Computed properties of Na3ScPbTe4 (P-43m)

Na3ScPbTe4 was built from Na3ScPbSe4 (P-43m; itself a randomly generated crystal) by replacing Se by Te.

Method
The geometry is from r2SCAN (our DFT code, 500 eV cutoff) under symmetry constraints. Single-point runs followed with the hybrid HSE06 (VASP). Values from PBEsol (our DFT code) and the machine-learned potential SevenNet-0 follow a separate relaxation.

Computing times, on virtual CPUs of a shared Intel Xeon (Granite Rapids) server
Method | k-points | One run
r2SCAN (our DFT code) | 4×4×4 | 94 s on 1 CPU
PBEsol (our DFT code) | 4×4×4 | 47 s on 1 CPU
SCAN (VASP) | 4×4×4 | not given
HSE06 (VASP) | 2×2×2 | not given
SevenNet-0 | n/a | under 1 s on 1 CPU
One run is the wall time to compute the 9-atom cell from scratch, at fixed geometry with those k-points, plus any analysis of its bands, orbitals and charges, which differs between methods.

Spin-orbit coupling is left out of the properties listed below, though the crystal holds Pb and Te.

Structure
The crystal is cubic, P-43m (No. 215), with a = 6.938 Å. Its sites are Na 3d (0, 0, 1/2); Sc 1b (1/2, 1/2, 1/2); Te 4e (0.265, 0.265, 0.265); Pb 1a (0, 0, 0). Sc has 4 Te at 2.82 Å.

Stability
At 0 K, r2SCAN finds no imaginary vibration at the zone centre, though PBEsol finds a vibration that is very soft or unstable.

Properties
Property | Method and value
Band gap (eV) | r2SCAN gives 1.75, HSE06 gives 2.12, PBEsol gives 1.44
Formation energy (eV/atom) | r2SCAN gives −0.850, PBEsol gives −0.622, SevenNet-0 gives −0.773
Volume per atom (Å³) | r2SCAN gives 37.10, PBEsol gives 36.24, SevenNet-0 gives 37.91
Mean static permittivity | r2SCAN gives 18.3, PBEsol gives 18.2
Bulk modulus (GPa) | PBEsol gives 29, SevenNet-0 gives 26
Harmonic-mean electron mass (m_e) | r2SCAN gives 1.144, PBEsol gives 0.735
Mean electronic permittivity | r2SCAN gives 6.52, PBEsol gives 7.31
Shear modulus (GPa) | PBEsol gives 5, SevenNet-0 gives 8

In r2SCAN the gap is indirect; the valence edge is mainly Te p; the conduction edge is mainly Pb p and Sc d.